Relaxed structures from a DFT study of an O vacancy near the interface of SiO2 on Si(111)

They can include metastable forms and reference structures, such as a clean host or a free molecule. Learned potentials proposed many of the starting structures, and made any amorphous part.

A periodic cell (H6O84Si182, charge +1, net moment 1 μB), relaxed in r2SCAN:
272
Lattice="11.5491 0 0 0 13.3358 0 -0.2515 0.7446 30.4363" pbc="T T T"
Si 9.476 3.656 0.386
Si 7.59 0.234 0.594
Si 11.378 0.345 0.612
Si 9.564 10.282 0.632
Si 3.715 0.413 0.726
Si 1.898 3.485 0.712
Si 11.541 6.914 0.693
Si 3.722 6.95 0.709
Si 1.819 10.296 0.673
Si 5.581 10.359 0.662
Si 5.627 3.624 0.771
Si 7.597 6.875 0.824
Si 7.617 2.499 1.323
Si 7.57 9.193 1.322
Si 11.388 2.56 1.378
Si 9.585 5.804 1.434
Si 9.516 12.5 1.434
Si 1.788 12.55 1.374
Si 5.639 12.564 1.446
Si 1.864 5.747 1.47
Si 3.725 9.179 1.485
Si 11.467 9.154 1.454
Si 5.635 5.84 1.551
Si 3.777 2.525 1.708
Si 7.624 2.496 3.727
Si 7.596 9.176 3.723
Si 11.429 2.522 3.766
Si 1.846 5.793 3.83
Si 9.563 5.806 3.796
Si 3.749 9.17 3.83
Si 11.454 9.155 3.806
Si 1.809 12.519 3.757
Si 5.665 12.523 3.806
Si 9.525 12.499 3.791
Si 5.661 5.838 3.882
Si 3.761 2.503 3.999
Si 1.79 1.384 4.616
Si 5.725 1.389 4.633
Si 9.528 1.39 4.578
Si 7.621 4.712 4.573
Si 11.466 4.711 4.63
Si 1.831 8.035 4.595
Si 5.691 8.078 4.606
Si 9.515 8.05 4.562
Si 3.734 11.409 4.59
Si 7.597 11.386 4.569
Si 11.453 11.389 4.58
Si 3.758 4.735 4.703
Si 9.534 1.381 6.946
Si 7.625 4.715 6.937
Si 9.53 8.047 6.939
Si 7.612 11.375 6.937
Si 11.456 11.382 6.942
Si 1.811 1.372 6.98
Si 5.713 1.375 6.983
Si 3.765 4.722 7.031
Si 11.469 4.712 6.979
Si 1.84 8.039 6.95
Si 5.697 8.065 6.965
Si 3.751 11.392 6.957
Si 9.539 3.603 7.744
Si 11.464 6.944 7.748
Si 1.826 10.264 7.737
Si 9.539 10.27 7.746
Si 3.764 0.278 7.761
Si 7.629 0.252 7.759
Si 11.441 0.257 7.771
Si 1.836 3.597 7.777
Si 5.714 3.605 7.753
Si 7.614 6.937 7.755
Si 3.772 6.953 7.768
Si 5.687 10.287 7.754
Si 11.447 0.249 10.134
Si 3.771 0.269 10.134
Si 1.847 3.595 10.127
Si 5.728 3.598 10.1
Si 9.547 3.603 10.095
Si -0.067 6.939 10.111
Si 3.779 6.935 10.118
Si 7.62 6.936 10.125
Si 1.826 10.249 10.095
Si 5.698 10.275 10.116
Si 9.55 10.269 10.118
Si 7.627 13.581 10.115
Si -0.09 2.485 10.89
Si 3.8 2.515 10.891
Si 7.646 2.468 10.892
Si 1.861 5.82 10.914
Si 5.695 5.808 10.915
Si 9.562 5.83 10.885
Si -0.089 9.147 10.945
Si 3.763 9.162 10.88
Si 7.63 9.168 10.914
Si 1.837 12.464 10.887
Si 5.703 12.489 10.933
Si 9.527 12.479 10.965
Si -0.077 2.482 13.236
Si 3.822 2.535 13.241
Si 7.668 2.457 13.243
Si 9.586 5.828 13.235
Si 3.763 9.152 13.222
Si 1.836 12.439 13.238
Si 1.879 5.811 13.279
Si 5.697 5.789 13.279
Si -0.096 9.131 13.328
Si 7.643 9.165 13.28
Si 5.708 12.483 13.303
Si 9.51 12.481 13.346
Si 1.894 1.367 13.861
Si 5.726 1.398 14.042
Si -0.051 4.699 14.04
Si 7.679 4.69 13.962
Si 5.7 8.042 13.954
Si 3.776 11.353 14.048
Si 9.582 1.384 14.133
Si 1.872 8.031 14.07
Si 9.518 8.009 14.142
Si -0.108 11.368 14.097
Si 3.777 4.724 14.191
Si 7.594 11.352 14.2
Si 1.94 1.338 16.146
Si 7.722 4.643 16.282
Si 5.695 8.032 16.269
Si 5.729 1.401 16.389
Si -0.014 4.709 16.391
Si 1.885 8.024 16.428
Si 3.753 11.33 16.401
Si 9.619 1.401 16.529
Si 9.482 7.938 16.541
Si 11.391 11.353 16.462
Si 3.784 4.723 16.635
Si 7.555 11.324 16.625
Si 1.788 10.26 17.141
Si 0.087 13.618 17.101
Si 3.812 13.575 17.059
Si 1.826 3.451 17.169
Si 5.819 3.635 17.175
Si 7.454 6.785 17.173
Si -0.036 6.921 17.206
Si 7.63 13.635 17.203
Si 9.649 3.663 17.305
Si 3.866 7.037 17.328
Si 5.577 10.134 17.312
Si 9.499 10.155 17.329
H 3.758 13.614 18.538
O 0.554 0.47 18.68
O 1.527 3.012 18.746
O 6.902 6.478 18.72
O 7.472 0.519 18.826
O 6.152 3.876 18.78
O 1.703 10.28 18.774
O 9.797 3.865 18.948
O 4.157 7.406 18.931
O 5.292 9.802 18.923
O 9.542 9.932 18.971
Si 0.231 6.791 19.536
Si 1.205 1.656 19.581
Si 6.584 5.173 19.665
H 1.31 5.824 19.84
Si 4.594 8.671 19.894
O 10.354 6.209 20.129
O 0.659 8.255 20.147
O 7.993 11.668 20.137
Si 1.676 9.53 20.201
Si 8.059 13.278 20.205
O 2.556 1.128 20.288
Si 9.564 4.786 20.286
O 7.967 4.922 20.444
Si 8.925 10.373 20.402
O 9.565 13.798 20.415
O 3.205 9.155 20.57
O 5.361 5.358 20.715
O 0.137 1.945 20.752
O 5.609 8.391 21.149
O 8.047 9.213 21.098
O 1.176 10.613 21.281
O 10.107 10.74 21.412
O 7.212 13.819 21.43
Si 10.685 0.903 21.488
O 4.783 1.419 21.574
Si 3.184 1.491 21.726
O 10.046 4.135 21.668
O -0.066 12.907 21.926
Si -0.071 11.295 22.029
Si 6.775 9.059 22.092
O 2.732 2.984 22.172
Si 5.277 5.453 22.33
Si 6.022 0.839 22.419
O 1.496 6.755 22.547
O 6.309 10.502 22.648
O 10.102 1.75 22.748
O 6.753 5.972 22.735
O 4.043 6.41 22.805
H 0.673 7.111 22.889
O 2.655 13.791 22.862
Si 10.445 3.33 23.002
O 5.188 4.034 23.101
O 5.531 12.879 23.214
O 0.451 3.525 23.282
O 6.59 1.892 23.491
O 7.202 8.286 23.478
Si 2.013 3.41 23.569
Si 2.634 6.325 23.623
O -0.016 10.863 23.57
Si 6.018 11.505 23.872
O 2.531 4.806 24.14
Si 7.105 6.778 24.078
Si 6.016 3.203 24.212
O 9.74 3.908 24.334
Si 2.264 0.705 24.423
O 2.331 2.292 24.691
O 0.744 13.595 24.68
O 8.449 6.202 24.818
O 4.805 11.015 24.813
O 7.315 11.741 24.828
H 9.849 13.041 24.822
O 7.253 3.943 24.921
O 2.281 10.876 24.947
O 2.401 7.183 24.988
Si 0.7 10.589 24.978
O 5.811 6.534 25.057
Si 8.672 4.629 25.31
O 0.56 9.023 25.294
O 4.985 2.832 25.398
O 3.308 13.238 25.363
Si 3.534 11.649 25.582
Si 11.078 13.056 25.61
Si 1.476 7.944 26.069
O 0 11.558 26.069
Si 7.514 11.974 26.419
Si 5.705 6.232 26.648
O 7.452 13.542 26.797
O 10.862 0.657 26.9
O 0.357 7.116 26.931
O 8.926 11.313 26.872
Si 5.032 3.24 26.957
O 5.782 4.679 27.086
O 7.002 7.013 27.17
O 2.462 8.609 27.173
O 6.359 11.225 27.237
O 3.745 11.421 27.174
O 4.331 6.787 27.254
O 8.348 2.493 27.615
O 10.8 3.23 27.593
O 3.562 3.363 27.582
Si 9.276 3.816 27.638
O 5.806 2.084 27.774
O 10.623 9.369 27.758
Si 7.245 1.369 27.897
Si -0.155 1.756 27.94
O 1.449 1.863 27.853
O 9.457 7.032 27.986
Si 10.898 7.778 28.021
Si 3.743 8.078 28.006
O 4.889 9.209 28.046
Si 5.011 10.817 27.984
Si 9.308 10.279 28.052
O 8.073 9.235 28.226
Si 7.969 7.626 28.264
Si 2.586 2.677 28.653
O 9.117 4.47 29.157
O 7.381 0.773 29.394
O 10.964 1.236 29.416
O 9.471 11.111 29.426
O -0.033 7.599 29.498
O 3.338 7.672 29.508
O 5.071 11.37 29.493
O 3.391 1.595 29.568
O 1.903 3.859 29.551
H 1.585 10.98 29.618
H 5.201 4.403 29.729
O 7.308 7.22 29.664

A periodic cell (H6O84Si182), relaxed in r2SCAN:
272
Lattice="11.5491 0 0 0 13.3358 0 -0.2515 0.7446 30.4363" pbc="T T T"
Si 9.48 3.653 0.396
Si 7.592 0.231 0.602
Si 11.381 0.341 0.622
Si 9.565 10.278 0.641
Si 3.72 0.409 0.735
Si 1.901 3.484 0.72
Si 3.724 6.949 0.718
Si 11.542 6.913 0.701
Si 1.821 10.293 0.682
Si 5.585 10.354 0.672
Si 5.627 3.62 0.78
Si 7.599 6.874 0.832
Si 7.615 2.495 1.326
Si 7.567 9.189 1.328
Si 11.388 2.555 1.381
Si 9.581 5.801 1.437
Si 1.788 12.546 1.378
Si 9.514 12.495 1.437
Si 5.638 12.558 1.448
Si 1.862 5.744 1.47
Si 3.724 9.175 1.491
Si 11.465 9.15 1.458
Si 5.633 5.836 1.554
Si 3.772 2.519 1.714
Si 7.626 2.493 3.733
Si 7.598 9.172 3.731
Si 11.432 2.519 3.772
Si 1.849 5.791 3.834
Si 9.566 5.803 3.802
Si 3.751 9.168 3.838
Si 11.457 9.152 3.812
Si 1.811 12.516 3.763
Si 5.668 12.52 3.811
Si 9.527 12.496 3.796
Si 5.663 5.835 3.888
Si 3.764 2.5 4.006
Si 1.79 1.38 4.618
Si 5.723 1.384 4.636
Si 9.527 1.385 4.58
Si 7.62 4.708 4.574
Si 11.466 4.707 4.631
Si 1.829 8.031 4.596
Si 9.515 8.046 4.564
Si 5.69 8.073 4.609
Si 3.734 11.405 4.592
Si 7.596 11.382 4.571
Si 11.452 11.385 4.583
Si 3.756 4.731 4.705
Si 9.537 1.378 6.95
Si 7.627 4.712 6.941
Si 9.532 8.044 6.943
Si 7.615 11.373 6.942
Si 11.458 11.379 6.946
Si 1.813 1.369 6.984
Si 5.716 1.372 6.988
Si 3.768 4.719 7.035
Si 11.471 4.709 6.983
Si 1.842 8.036 6.954
Si 5.699 8.061 6.97
Si 3.754 11.39 6.962
Si 9.539 3.599 7.744
Si 11.463 6.939 7.749
Si 1.826 10.26 7.736
Si 9.538 10.265 7.746
Si 7.628 0.248 7.76
Si 3.763 0.274 7.762
Si 11.441 0.253 7.771
Si 1.835 3.593 7.777
Si 5.713 3.6 7.753
Si 3.77 6.948 7.769
Si 7.613 6.933 7.755
Si 5.686 10.282 7.754
Si 3.774 0.266 10.137
Si 1.849 3.592 10.129
Si 5.73 3.594 10.102
Si 9.549 3.599 10.097
Si -0.065 6.936 10.113
Si 3.78 6.932 10.121
Si 7.622 6.932 10.127
Si 1.828 10.246 10.096
Si 5.7 10.272 10.118
Si 9.552 10.266 10.121
Si 7.63 13.578 10.118
Si 11.449 13.582 10.137
Si -0.091 2.481 10.889
Si 3.799 2.511 10.89
Si 7.644 2.464 10.891
Si 1.859 5.815 10.913
Si 5.694 5.804 10.914
Si 9.561 5.826 10.885
Si -0.09 9.143 10.944
Si 3.763 9.157 10.879
Si 7.629 9.163 10.912
Si 1.836 12.459 10.885
Si 5.702 12.485 10.932
Si 9.526 12.475 10.963
Si -0.075 2.479 13.237
Si 3.824 2.531 13.242
Si 7.67 2.455 13.244
Si 9.587 5.825 13.236
Si 3.765 9.149 13.224
Si 1.838 12.437 13.238
Si 1.88 5.809 13.281
Si 5.7 5.787 13.279
Si -0.093 9.129 13.329
Si 7.644 9.161 13.28
Si 5.71 12.48 13.304
Si 9.513 12.478 13.346
Si 1.892 1.363 13.857
Si 5.724 1.394 14.037
Si -0.053 4.695 14.038
Si 7.677 4.686 13.96
Si 5.699 8.037 13.952
Si 3.774 11.349 14.045
Si 9.58 1.38 14.129
Si 1.87 8.027 14.066
Si 9.517 8.005 14.138
Si -0.109 11.364 14.092
Si 3.775 4.719 14.186
Si 7.594 11.347 14.196
Si 1.942 1.335 16.144
Si 7.723 4.642 16.282
Si 5.698 8.029 16.27
Si 5.733 1.398 16.386
Si -0.012 4.704 16.392
Si 1.89 8.021 16.427
Si 3.755 11.327 16.4
Si 9.622 1.397 16.527
Si 9.484 7.937 16.539
Si 11.395 11.351 16.46
Si 3.787 4.719 16.634
Si 7.558 11.319 16.624
Si 1.786 10.255 17.134
Si 0.084 13.614 17.096
Si 3.811 13.572 17.052
Si 1.827 3.446 17.164
Si 5.816 3.63 17.169
Si 7.454 6.781 17.169
Si -0.036 6.917 17.198
Si 7.63 13.629 17.196
Si 9.645 3.657 17.299
Si 3.865 7.03 17.322
Si 5.575 10.13 17.306
Si 9.499 10.153 17.324
H 3.757 13.612 18.532
O 0.552 0.465 18.679
O 1.531 3.007 18.746
O 6.905 6.475 18.721
O 7.472 0.514 18.824
O 6.149 3.87 18.779
O 1.701 10.275 18.771
O 9.794 3.858 18.946
O 4.157 7.401 18.93
O 5.292 9.799 18.923
O 9.543 9.931 18.971
Si 0.227 6.786 19.526
Si 1.205 1.65 19.575
Si 6.584 5.168 19.659
H 1.304 5.819 19.84
Si 4.592 8.667 19.888
O 10.351 6.205 20.127
O 0.657 8.248 20.147
O 7.992 11.664 20.145
Si 1.674 9.523 20.195
Si 8.058 13.275 20.2
O 2.554 1.121 20.29
Si 9.562 4.78 20.279
O 7.965 4.915 20.446
Si 8.925 10.369 20.4
O 9.565 13.793 20.416
O 3.204 9.149 20.569
O 5.362 5.353 20.715
O 0.14 1.939 20.752
O 5.606 8.389 21.15
O 8.047 9.21 21.099
O 1.175 10.604 21.279
O 10.105 10.733 21.416
O 7.212 13.819 21.428
Si 10.688 0.898 21.485
O 4.781 1.415 21.577
Si 3.182 1.486 21.725
O 10.045 4.131 21.664
O -0.066 12.9 21.926
Si -0.071 11.288 22.027
Si 6.774 9.055 22.09
O 2.73 2.979 22.173
Si 5.279 5.448 22.329
Si 6.024 0.838 22.418
O 1.502 6.757 22.549
O 10.104 1.745 22.746
O 6.754 5.966 22.738
O 6.311 10.499 22.651
O 4.046 6.406 22.809
H 0.679 7.117 22.886
O 2.655 13.787 22.865
Si 10.443 3.327 22.998
O 5.187 4.031 23.104
O 5.535 12.877 23.215
O 0.449 3.522 23.282
O 6.593 1.891 23.489
O 7.2 8.281 23.477
Si 2.01 3.407 23.568
Si 2.637 6.322 23.625
O -0.011 10.859 23.569
Si 6.022 11.503 23.874
O 2.529 4.802 24.138
Si 7.105 6.774 24.08
Si 6.016 3.199 24.214
O 9.736 3.903 24.33
Si 2.265 0.702 24.425
O 2.328 2.289 24.691
O 0.746 13.589 24.684
O 8.451 6.199 24.817
O 4.808 11.015 24.813
O 7.317 11.741 24.831
H 9.852 13.037 24.826
O 7.252 3.941 24.923
O 2.285 10.876 24.948
O 2.404 7.177 24.991
Si 0.704 10.585 24.977
O 5.812 6.533 25.061
Si 8.673 4.625 25.313
O 0.567 9.019 25.292
O 4.984 2.823 25.398
O 3.31 13.237 25.364
Si 3.537 11.648 25.586
Si 11.08 13.051 25.615
Si 1.479 7.941 26.073
O 0.002 11.552 26.069
Si 7.517 11.974 26.424
Si 5.705 6.225 26.652
O 7.457 13.543 26.798
O 0.358 7.115 26.934
O 8.929 11.313 26.874
O 10.865 13.986 26.905
Si 5.028 3.23 26.959
O 5.775 4.67 27.083
O 7.007 6.995 27.175
O 2.467 8.606 27.174
O 6.359 11.229 27.239
O 3.748 11.42 27.177
O 4.332 6.783 27.257
O 8.342 2.495 27.613
O 10.799 3.221 27.593
O 3.557 3.352 27.581
Si 9.278 3.813 27.646
O 5.804 2.075 27.773
O 10.623 9.366 27.756
Si 7.246 1.366 27.904
Si -0.154 1.749 27.95
O 1.449 1.856 27.86
O 9.459 7.029 27.988
Si 10.9 7.776 28.027
Si 3.747 8.076 28.011
O 4.895 9.206 28.033
Si 5.014 10.815 27.989
Si 9.306 10.274 28.054
O 8.07 9.229 28.209
Si 7.97 7.62 28.267
Si 2.587 2.671 28.663
O 9.12 4.467 29.161
O 7.384 0.771 29.397
O 10.961 1.23 29.422
O 9.464 11.101 29.43
O -0.032 7.599 29.502
O 3.345 7.677 29.512
O 5.072 11.359 29.497
O 3.394 1.589 29.572
O 1.905 3.856 29.554
H 1.589 10.975 29.627
H 5.2 4.4 29.737
O 7.308 7.225 29.667

A periodic cell (H6O84Si182, charge +2), relaxed in r2SCAN:
272
Lattice="11.5491 0 0 0 13.3358 0 -0.2515 0.7446 30.4363" pbc="T T T"
Si 9.568 10.213 0.62
Si 7.556 0.194 0.684
Si 0.037 6.895 0.73
Si 1.843 10.283 0.687
Si 5.591 10.324 0.705
Si 3.817 0.393 0.817
Si 11.352 0.389 0.759
Si 1.995 3.442 0.762
Si 5.7 3.621 0.81
Si 9.64 3.62 0.85
Si 3.737 6.983 0.785
Si 7.639 6.86 0.866
Si 1.819 12.557 1.33
Si 7.652 2.465 1.432
Si 7.578 9.169 1.363
Si 9.505 12.445 1.426
Si 1.901 5.716 1.49
Si 11.489 9.139 1.464
Si 5.66 5.843 1.566
Si 9.626 5.852 1.565
Si 3.732 9.191 1.572
Si 5.658 12.494 1.569
Si -0.004 2.53 1.653
Si 3.861 2.51 1.771
Si 7.648 2.479 3.819
Si 7.617 9.165 3.764
Si 11.477 9.151 3.822
Si 1.826 12.525 3.759
Si 9.551 12.483 3.806
Si 1.879 5.779 3.858
Si 5.69 5.836 3.903
Si 9.597 5.822 3.904
Si 3.769 9.175 3.902
Si 5.689 12.501 3.906
Si 11.515 2.49 3.98
Si 3.808 2.506 4.06
Si 9.554 1.362 4.629
Si 7.639 4.712 4.615
Si 1.843 8.026 4.612
Si 5.711 8.07 4.636
Si 9.539 8.066 4.615
Si 3.736 11.409 4.633
Si 7.628 11.369 4.607
Si 11.479 11.382 4.588
Si 1.871 1.35 4.709
Si 5.748 1.375 4.699
Si 3.789 4.738 4.734
Si 11.505 4.721 4.699
Si 5.735 1.377 7.038
Si 9.556 1.371 6.987
Si -0.051 4.721 7.034
Si 7.643 4.72 6.972
Si 1.854 8.04 6.966
Si 5.719 8.066 6.989
Si 9.552 8.06 6.983
Si 3.761 11.402 6.996
Si 7.642 11.376 6.968
Si 11.481 11.387 6.956
Si 1.861 1.358 7.054
Si 3.791 4.73 7.058
Si 1.84 10.262 7.749
Si 7.646 0.25 7.781
Si 3.798 0.272 7.82
Si 11.466 0.254 7.788
Si 1.864 3.598 7.797
Si 5.73 3.611 7.776
Si 9.557 3.602 7.755
Si 7.631 6.942 7.774
Si 3.786 6.961 7.771
Si 11.482 6.952 7.775
Si 5.704 10.29 7.756
Si 9.563 10.278 7.767
Si 7.641 0.255 10.125
Si 11.462 0.256 10.143
Si 1.867 3.605 10.139
Si 5.738 3.612 10.116
Si 9.562 3.609 10.101
Si -0.049 6.949 10.128
Si 7.632 6.945 10.139
Si 3.791 6.953 10.113
Si 1.843 10.259 10.104
Si 5.715 10.29 10.116
Si 9.568 10.28 10.129
Si 3.795 0.277 10.176
Si -0.076 2.494 10.88
Si 3.81 2.529 10.901
Si 7.653 2.478 10.882
Si 1.881 5.83 10.907
Si 5.694 5.825 10.906
Si 9.573 5.837 10.877
Si -0.075 9.157 10.936
Si 3.783 9.174 10.87
Si 7.639 9.178 10.905
Si 1.848 12.474 10.881
Si 5.723 12.497 10.942
Si 9.536 12.488 10.951
Si -0.065 2.498 13.22
Si 7.668 2.476 13.225
Si 3.824 2.557 13.245
Si 9.593 5.838 13.22
Si 3.788 9.172 13.21
Si 1.84 12.46 13.222
Si 1.904 5.831 13.266
Si 5.684 5.814 13.263
Si -0.081 9.146 13.304
Si 7.648 9.181 13.267
Si 5.724 12.505 13.304
Si 9.509 12.496 13.315
Si 1.896 1.382 13.849
Si 7.657 4.715 13.9
Si 5.724 1.425 14.023
Si -0.03 4.72 13.995
Si 1.889 8.055 14.024
Si 5.712 8.055 13.957
Si -0.114 11.384 14.037
Si 3.78 11.379 14.003
Si 9.581 1.396 14.081
Si 9.527 8.025 14.091
Si 3.78 4.735 14.203
Si 7.603 11.365 14.182
Si 1.935 1.351 16.135
Si 7.675 4.692 16.206
Si 0.014 4.738 16.337
Si 5.718 8.047 16.281
Si 3.756 11.373 16.342
Si 5.722 1.448 16.368
Si 1.919 8.07 16.372
Si 11.375 11.373 16.384
Si 9.611 1.42 16.461
Si 9.508 7.962 16.474
Si 7.564 11.345 16.603
Si 3.775 4.734 16.671
Si 1.779 10.312 17.043
Si 0.057 13.622 17.035
Si 3.815 13.602 17.034
Si 9.614 3.709 17.103
Si 7.507 6.817 17.146
Si -0.002 6.966 17.117
Si 7.616 13.666 17.133
Si 1.802 3.446 17.174
Si 5.826 3.673 17.199
Si 5.56 10.179 17.249
Si 3.86 7.059 17.3
Si 9.508 10.163 17.273
H 3.772 13.615 18.515
O 0.473 13.758 18.642
O 1.462 2.968 18.747
O 9.683 3.989 18.735
O 7.077 6.492 18.746
O 1.639 10.38 18.675
O 7.428 0.572 18.761
O 6.212 3.93 18.816
O 4.122 7.455 18.919
O 5.212 9.894 18.867
O 9.589 9.89 18.923
Si 0.181 6.933 19.441
Si 1.147 1.586 19.537
Si 6.725 5.204 19.673
Si 4.477 8.781 19.81
H 1.206 5.956 19.883
O 10.245 6.387 19.937
O 7.996 11.646 19.943
Si 9.636 4.886 20.07
O 0.567 8.387 20.109
Si 1.579 9.667 20.105
Si 7.965 13.244 20.106
O 2.495 1.046 20.258
Si 8.907 10.365 20.302
O 9.432 13.81 20.437
O 3.095 9.266 20.496
O 8.072 4.91 20.551
O 0.118 1.817 20.76
O 5.544 5.484 20.781
O 7.94 9.268 21.006
O 5.458 8.554 21.109
O 1.077 10.793 21.148
O 10.519 4.161 21.196
O 6.992 13.594 21.315
O 10.009 10.719 21.409
Si 10.56 0.903 21.487
O 4.652 1.434 21.615
Si 3.045 1.431 21.712
Si 6.633 9.279 21.944
Si -0.174 11.302 22.012
O 2.516 2.909 22.148
O 11.238 12.912 22.106
Si 5.929 0.8 22.346
Si 5.284 5.406 22.346
O 9.97 1.937 22.611
Si 10.46 3.488 22.64
O 1.609 6.86 22.61
O 6.308 10.733 22.564
O 4.153 6.405 22.903
H 0.898 7.421 22.927
O 2.531 13.732 22.861
O 5.143 3.963 23.02
O 6.802 5.871 23.031
O 6.665 1.899 23.278
O 6.916 8.464 23.348
O 5.433 12.994 23.349
O 0.29 3.606 23.439
O 9.399 4.444 23.435
O 0.015 10.715 23.497
Si 1.879 3.382 23.563
Si 2.69 6.306 23.672
Si 5.996 11.6 23.896
O 2.538 4.751 24.044
Si 8.086 5.054 24.003
Si 5.972 3.076 24.098
Si 6.86 7.147 24.19
Si 2.196 0.654 24.429
O 2.213 2.255 24.68
O 7.2 3.95 24.726
O 8.264 6.496 24.738
O 4.817 11.003 24.817
O 0.698 13.518 24.779
Si 0.735 10.44 24.898
O 2.295 10.825 24.926
O 7.292 11.823 24.861
H 9.816 13.034 25.013
O 2.515 7.046 25.103
O 5.645 6.904 25.199
O 0.658 8.865 25.194
O 5.011 2.604 25.29
O 3.267 13.209 25.354
Si 3.526 11.621 25.582
Si 11.091 12.868 25.7
O -0.029 11.337 26.004
Si 1.538 7.861 26.106
Si 7.544 12.009 26.458
O 5.562 4.647 26.747
Si 5.625 6.241 26.714
Si 5.005 3.14 26.827
O 8.922 11.251 26.855
O 7.617 13.58 26.875
O 0.419 7.057 26.974
O 11.051 13.625 27.145
O 2.498 8.611 27.174
O 3.744 11.425 27.177
O 7.042 6.712 27.262
O 6.357 11.341 27.296
O 10.95 2.977 27.489
O 3.553 3.16 27.511
O 4.339 6.756 27.498
O 5.951 2.161 27.675
O 10.609 9.269 27.725
Si 0.064 1.543 27.927
Si 7.28 1.335 28.022
O 9.504 6.901 28.009
Si 10.921 7.692 28.046
O 8.046 9.087 28.027
O 4.935 9.23 27.988
Si 9.274 10.157 28.002
Si 5.014 10.846 28.01
O 1.625 1.539 28.114
O 8.466 2.442 28.087
Si 3.752 8.138 28.083
Si 8.012 7.485 28.26
Si 9.828 2.989 28.67
Si 2.741 2.55 28.756
O 10.749 1.639 29.428
O 9.39 10.956 29.4
O -0.026 7.566 29.528
O 5.03 11.338 29.535
O 7.182 14.007 29.48
O 3.675 1.585 29.649
O 1.965 3.714 29.592
O 9.671 4.243 29.613
O 3.303 7.866 29.588
H 1.644 10.936 29.633
O 7.401 7.206 29.705
H 5.29 4.347 29.759
